Relaxed structures: amorphous Si80La20 oxynitride with 16% N

A learned potential made each cell by melting and quenching, and set its density. DFT then relaxed only the atoms.

A cell of the glass (La6N8O43Si23), relaxed in r2SCAN:
80
Lattice="10.4369 0 0 0 10.4369 0 0 0 10.4369" pbc="T T T"
O 1.073 3.312 0.233
O 4.941 5.137 0.212
La 0.253 7.897 0.799
N 6.975 0.539 0.994
O 6.81 7.12 1.208
O 9.408 9.65 1.342
O 9.398 6.042 1.359
N 9.405 2.019 1.48
La 3.267 9.793 1.516
Si 8.554 0.494 1.732
Si 4.412 5.079 1.749
O 2.848 4.638 1.763
O 2.146 7.802 2.363
Si 6.229 0.175 2.462
O 5.183 3.853 2.502
O 5.53 9.11 2.546
N 4.537 6.56 2.606
Si 6.028 7.461 2.55
O 4.938 1.18 2.748
Si 9.564 3.042 2.858
O 8.358 4.17 2.933
Si 9.422 5.434 2.864
N 0.341 4.276 2.974
Si 2.028 4.276 3.144
O 2.132 0.234 3.236
N 7.694 0.301 3.309
Si 4.57 2.679 3.411
Si 3.064 7.011 3.456
N 2.845 2.815 3.699
O 6.79 7.128 3.917
O 2.43 5.599 4.046
O 9.257 6.562 4.013
O 9.69 2.036 4.065
Si 2.352 1.288 4.412
O 3.453 7.854 4.771
O 5.304 2.73 4.86
Si 7.71 10.331 4.944
Si 8.155 7.155 5.148
O 3.671 0.753 5.317
O 7.667 8.778 5.391
O 1.158 1.26 5.527
Si 9.989 1.717 5.627
O 9.081 0.311 5.734
O 6.351 0.479 5.654
Si 5.072 1.453 5.859
La 5.164 6.42 6.007
O 7.304 6.166 6.106
O 9.426 7.518 6.363
N 9.443 2.75 6.72
La 2.397 9.031 6.667
O 4.854 1.939 7.357
O 1.341 7.037 7.402
O 4.587 8.466 7.414
Si 10.219 6.786 7.6
O 9.479 5.331 7.788
Si 9.875 3.748 7.897
La 8.595 9.415 7.856
O 0.524 9.718 7.971
O 1.053 3.817 8.125
O 4.697 5.521 8.052
N 2.759 0.603 8.488
O 7.248 0.5 8.737
Si 3.919 1.768 8.698
O 6.729 7.768 8.769
Si 5.206 8.32 8.909
O 9.608 7.45 9.044
Si 1.289 0.149 9.113
O 3.325 3.201 9.16
O 9.208 3.434 9.445
Si 1.946 3.947 9.441
Si 4.01 5.829 9.446
O 0.082 1.157 9.587
O 2.431 5.482 9.703
O 4.129 7.425 9.779
Si 6.213 0.511 9.923
O 5.029 1.62 9.91
La 7.696 5.977 9.929
O 5.225 9.61 9.911
Si 10.122 2.471 10.426
O 1.594 9.634 10.432

A cell of the glass (La6N8O43Si23), relaxed in r2SCAN:
80
Lattice="10.4369 0 0 0 10.4369 0 0 0 10.4369" pbc="T T T"
La 1.971 6.711 0.004
O 7.305 0.556 0.156
Si 10.367 3.666 0.334
O 6.349 4.078 0.274
O 0.498 5.15 0.447
Si 5.08 3.101 0.528
O 7.405 8.037 0.611
La 0.918 0.563 0.819
O 3.871 4.023 1.191
O 8.135 5.613 1.415
Si 6.633 0.654 1.647
N 5.413 1.933 1.728
O 10.199 2.725 1.659
O 3.709 7.893 1.707
O 2.852 0.762 1.863
Si 7.728 7.128 1.893
N 5.427 9.95 2.1
O 2.308 5.768 2.404
Si 4.305 0.806 2.52
Si 5.047 8.348 2.455
Si 3.388 4.617 2.652
N 6.248 7.123 2.709
O 0.707 9.18 2.67
N 7.794 0.863 2.831
O 8.875 7.805 2.8
La 8.644 3.162 3.325
O 2.696 3.495 3.616
O 4.63 5.183 3.569
Si 9.916 8.747 3.6
La 2.37 7.625 3.813
Si 6.04 5.914 3.919
O 7.301 4.956 4.136
O 4.556 8.485 4.114
O 4.141 0.86 4.204
Si 7.824 0.179 4.358
O 9.3 9.935 4.499
O 0.115 3.334 4.564
Si 1.677 3.306 4.85
O 0.153 7.785 4.775
O 6.802 9.457 4.849
Si 5.688 8.402 5.315
O 7.801 1.456 5.392
O 5.976 6.781 5.357
O 2.048 1.833 5.507
Si 3.376 0.886 5.64
O 2.583 6.732 5.893
O 2.652 9.886 6.065
O 1.927 4.187 6.23
Si 10.084 7.572 6.342
O 8.513 7.464 6.359
O 6.423 3.47 6.588
O 5.148 8.858 6.748
Si 7.453 2.277 6.794
La 7.812 5.322 6.804
O 0.193 6.069 6.766
O 4.286 1.442 6.886
Si 1.84 5.722 6.876
O 8.873 2.998 7.159
N 0.33 8.789 7.378
Si 1.927 9.498 7.521
La 0.574 2.335 7.67
N 6.841 1.219 8.019
Si 5.124 1.359 8.312
O 3.028 8.522 8.322
Si 4.638 8.859 8.284
O 1.699 0.401 8.373
O 2.215 5.673 8.425
N 8.089 8.985 8.771
Si 9.823 9.25 8.787
O 9.448 0.509 8.877
O 4.768 10.333 8.935
Si 7.784 0.244 9.076
O 5.564 7.861 9.136
N 7.599 6.073 9.158
O 4.716 2.453 9.47
Si 7.187 7.675 9.464
O 0.854 2.684 9.852
O 8.852 3.793 10.106
O 0.278 8.864 10.081
Si 7.712 4.927 10.382

A cell of the glass (La6N8O43Si23), relaxed in r2SCAN:
80
Lattice="10.4369 0 0 0 10.4369 0 0 0 10.4369" pbc="T T T"
O 8.134 1.581 0.016
Si 6.756 6.257 0.015
O 7.493 7.709 0.224
O 2.021 0.527 0.45
La 1.018 7.689 0.575
O 10.224 5.658 0.704
Si 6.893 1.226 0.999
O 3.853 4.682 1.123
O 9.411 9.081 1.06
La 3.901 9.877 1.082
O 6.913 9.973 1.236
O 6.915 5.539 1.436
Si 7.925 8.691 1.473
O 10.235 2.977 1.941
O 2.917 8.059 2.217
N 6.719 2.025 2.425
La 5.485 4.221 2.679
O 3.802 0.92 2.809
La 9.431 5.493 2.814
O 7.675 7.947 2.911
O 0.609 7.475 3.056
Si 0.057 2.377 3.412
Si 2.169 7.482 3.55
O 3.246 3.439 3.643
O 1.413 1.566 3.803
Si 7.601 2.31 3.846
O 7.784 3.947 3.842
O 9.136 1.656 3.946
Si 3.049 1.81 3.873
O 2.312 5.877 3.87
O 0.255 3.834 4.22
Si 7.624 7.934 4.55
Si 3.172 4.756 4.666
O 2.86 8.265 4.847
N 4.711 5.263 4.929
O 8.89 6.916 4.885
O 7.687 9.411 5.226
N 6.7 1.842 5.32
O 3.752 1.625 5.365
N 6.299 7.473 5.508
Si 0.714 3.952 5.775
O 2.281 4.225 5.933
Si 5.171 1.122 5.991
Si 5.215 6.296 6.135
N 4.956 9.828 6.111
O 10.35 5.202 6.348
Si 9.624 6.622 6.325
Si 3.575 8.699 6.273
O 0.28 2.568 6.424
Si 6.47 9.014 6.351
O 0.273 7.762 6.545
Si 7.252 2.256 6.915
O 10.43 10.334 6.855
N 4.147 7.29 7.162
O 2.364 9.34 7.153
O 7.874 3.737 7.302
O 5.968 5.436 7.303
Si 10.235 1.41 7.41
O 8.462 6.422 7.421
Si 0.808 9.034 7.41
O 8.563 1.408 7.481
N 5.734 1.749 7.576
Si 7.44 5.214 7.814
O 7.069 9.134 7.821
O 3.379 1.275 8.845
N 0.411 1.583 8.947
Si 3.947 6.971 8.918
O 0.311 8.767 8.92
Si 4.857 1.945 9.023
O 3.031 5.596 9.167
La 8.658 9.93 9.229
O 4.652 3.509 9.359
O 7.568 5.213 9.441
Si 1.959 1.574 9.673
O 5.372 6.632 9.711
O 3.224 8.151 9.744
O 2.106 3.221 10.071
Si 3.405 4.288 10.1
La 9.77 3.468 10.255
O 5.534 1.254 10.397

A cell of the glass (La6N8O43Si23), relaxed in r2SCAN:
80
Lattice="10.4369 0 0 0 10.4369 0 0 0 10.4369" pbc="T T T"
N 8.609 6.855 0.258
O 3.001 7.828 0.62
Si 7.364 0.426 0.653
Si 2.454 6.313 0.742
O 0.809 6.468 0.821
Si 9.997 7.575 0.824
O 0.687 0.74 1.073
Si 7.595 5.593 1.086
O 7.455 3.891 1.424
O 7.829 9.488 1.406
La 10.127 3.504 1.723
N 6.581 1.385 1.758
O 6.345 6.393 1.829
O 2.864 5.53 2.14
O 2.602 2.043 2.257
O 8.914 5.452 2.304
O 9.792 8.127 2.4
Si 1.549 0.852 2.488
Si 7.029 2.777 2.528
La 4.511 0.825 2.798
Si 8.441 9.057 2.826
O 5.099 8.79 2.87
Si 5.984 7.442 3.007
O 2.301 10.017 3.098
O 8.547 2.481 3.234
O 0.359 1.53 3.425
O 0.756 4.555 3.406
Si 2.175 5.312 3.63
O 7.505 7.9 3.557
O 5.974 3.196 3.67
N 8.725 10.158 4.006
Si 9.319 1.246 4.069
O 5.123 6.6 4.112
La 9.745 6.366 4.154
O 1.817 6.733 4.299
O 2.956 4.402 4.816
La 3.584 8.442 4.808
O 4.355 0.286 5.148
La 5.539 4.807 5.376
O 9.298 1.739 5.605
O 7.857 6.154 5.636
O 9.488 4.338 6.102
O 1.104 2.827 6.201
Si 2.512 3.571 6.212
O 3.661 2.447 6.302
O 5.5 8.488 6.274
La 8.002 9.159 6.427
Si 9.973 2.841 6.544
Si 3.802 0.824 6.555
O 0.031 9.076 6.823
O 2.405 10.417 6.841
Si 8.364 5.258 6.874
O 7.055 4.351 7.323
N 4.597 6.198 7.419
O 2.575 4.499 7.514
O 7.855 0.556 7.631
Si 5.472 7.641 7.687
Si 1.179 9.689 7.734
O 4.768 0.728 7.857
O 9.497 2.609 8.07
N 7.119 7.653 8.144
O 9.075 5.911 8.151
Si 3.779 5.153 8.441
Si 8.296 1.635 8.696
O 1.942 8.581 8.69
O 0.625 0.366 8.822
O 4.828 3.919 8.798
Si 6.447 4.051 8.899
N 4.636 8.579 8.858
O 7.081 2.602 9.184
Si 7.904 6.608 9.163
Si 4.934 10.225 9.17
Si 3.194 8.726 9.716
N 6.989 5.308 9.849
O 6.291 0.04 9.946
O 2.992 5.534 9.859
Si 10.325 0.098 10.248
N 8.813 0.944 10.217
O 3.583 10.296 10.173
O 10.318 8.925 10.435

A cell of the glass (La5N9O42Si24), relaxed in r2SCAN:
80
Lattice="10.4115 0 0 0 10.4115 0 0 0 10.4115" pbc="T T T"
O 5.332 4.876 0.022
La 7.307 2.294 0.14
O 0.248 6.638 0.234
La 5.767 9.011 0.228
Si 9.339 9.659 0.324
O 1.675 2.866 0.569
O 2.447 8.315 0.607
O 7.14 7.375 0.678
Si 3.918 5.259 0.799
O 9.076 3.662 0.995
O 9.777 0.687 1.117
O 5.516 1.079 1.114
O 4.242 6.695 1.542
O 3.619 4.044 1.902
N 8.907 8.939 1.865
Si 2.468 2.887 1.97
Si 7.996 7.415 2.023
Si 3.397 8.044 1.973
N 2.836 1.188 2.192
N 4.422 9.342 2.16
Si 4.502 0.607 2.338
O 8.59 5.897 2.251
Si 8.549 4.293 2.385
Si 9.242 0.109 2.596
O 7.134 3.392 2.631
O 7.924 0.976 3.053
N 1.417 2.847 3.344
O 2.579 7.724 3.307
O 7.109 7.575 3.381
Si 1.658 1.136 3.588
N 0.177 0.128 3.704
Si 6.843 2.088 3.716
O 9.435 4.001 3.74
O 1.285 5.513 3.688
N 5.187 1.453 3.758
Si 0.612 4.108 4.127
O 0.171 7.835 4.183
Si 1.533 7.001 4.272
O 2.676 0.892 4.835
Si 10.14 9.234 4.827
Si 7.6 7.603 4.922
O 8.527 8.992 4.962
Si 4.148 1.581 5.174
O 7.196 2.61 5.172
O 8.324 6.301 5.511
O 0.671 4.119 5.738
O 3.905 3.091 5.773
O 1.948 7.164 5.815
O 6.203 7.703 5.775
O 10.382 1.794 6.215
O 0.322 9.605 6.291
O 4.681 0.632 6.38
La 8.16 4.231 6.404
Si 0.678 3.056 7.013
O 8.49 0.176 7.128
Si 10.092 0.457 7.098
O 2.998 5.333 7.143
Si 3.403 3.749 7.228
Si 2.641 6.895 7.241
Si 5.614 7.676 7.262
O 4.002 7.779 7.307
Si 5.07 0.199 7.857
N 2.107 2.883 7.866
O 9.908 3.725 7.924
N 6.118 9.176 7.957
O 4.774 3.831 8.104
O 5.977 6.301 8.112
Si 7.452 10.255 8.285
O 6.36 1.133 8.393
O 0.202 0.793 8.549
O 1.714 7.386 8.505
O 7.221 4.062 8.814
Si 5.808 4.827 8.871
O 3.947 0.06 8.966
N 8 10.104 9.839
La 1.977 0.826 9.863
La 0.533 4.551 9.898
O 0.283 9.102 10
Si 1.229 7.726 10.063
O 2.718 5.409 10.199

A cell of the glass (La6N8O43Si23), relaxed in r2SCAN:
80
Lattice="10.4369 0 0 0 10.4369 0 0 0 10.4369" pbc="T T T"
O 0.208 5.329 0.749
O 2.727 9.383 0.778
O 0.271 10.089 0.834
Si 4.028 0.02 0.944
N 3.219 1.59 0.878
O 8.988 7.645 1.002
Si 9.965 1.039 1.28
La 8.225 5.283 1.257
Si 2.073 2.762 1.439
O 3.084 6.108 1.398
O 6.002 4.346 1.49
O 0.666 2.06 1.843
La 0.589 7.339 2.005
O 4.922 10.119 2.254
O 8.988 0.866 2.561
O 2.497 3.827 2.595
Si 3.176 5.321 2.77
Si 5.912 4.325 3.112
O 9.673 5.927 3.15
O 9.081 3.369 3.235
O 4.601 5.24 3.533
Si 5.401 9.559 3.737
Si 8.867 1.886 3.843
O 5.42 2.905 3.774
N 7.248 5.134 3.76
O 2.362 6.258 3.892
O 7.061 9.34 3.921
Si 8.898 4.818 4.098
N 4.576 8.183 4.158
O 7.47 1.742 4.623
Si 3.137 7.621 4.646
O 5.172 0.42 4.738
O 1.771 8.537 4.651
O 9.679 8.769 4.666
Si 5.889 1.862 4.92
O 9.936 1.535 5.018
Si 8.104 8.981 5.134
O 9.735 4.66 5.437
Si 0.517 8.642 5.737
La 6.076 6.169 5.849
O 7.614 7.728 5.953
O 3.361 6.924 6.149
La 1.324 5.15 6.156
O 8.31 10.242 6.266
Si 9.699 0.711 6.402
O 3.173 3.848 6.458
O 7.296 4.291 6.484
O 2.824 1.262 6.595
N 5.494 2.265 6.583
N 0.605 10.129 6.608
N 0.56 7.391 6.831
Si 3.814 2.506 7.001
Si 2.061 0.085 7.402
O 3.049 9.24 7.387
Si 6.472 3.445 7.527
O 5.33 8.003 7.545
Si 3.733 7.776 7.556
O 9.638 1.67 7.715
La 6.177 10.101 8.234
O 5.538 4.475 8.336
Si 0.287 7.189 8.456
O 3.835 2.367 8.642
O 7.368 2.499 8.616
O 0.909 5.618 8.676
O 3.302 6.903 8.794
O 9.181 7.066 8.925
Si 8.948 2.37 9.003
N 1.843 0.531 9.078
O 9.627 3.814 9.312
O 0.959 8.298 9.531
O 7.76 9.24 9.5
Si 2.703 1.936 9.689
Si 0.593 4.52 9.866
Si 8.177 7.793 10.017
O 4.873 10.341 10.027
La 4.777 5.744 10.078
N 1.814 3.358 10.222
Si 1.473 9.699 10.198
O 6.941 6.728 10.256
O 9.146 1.571 10.41
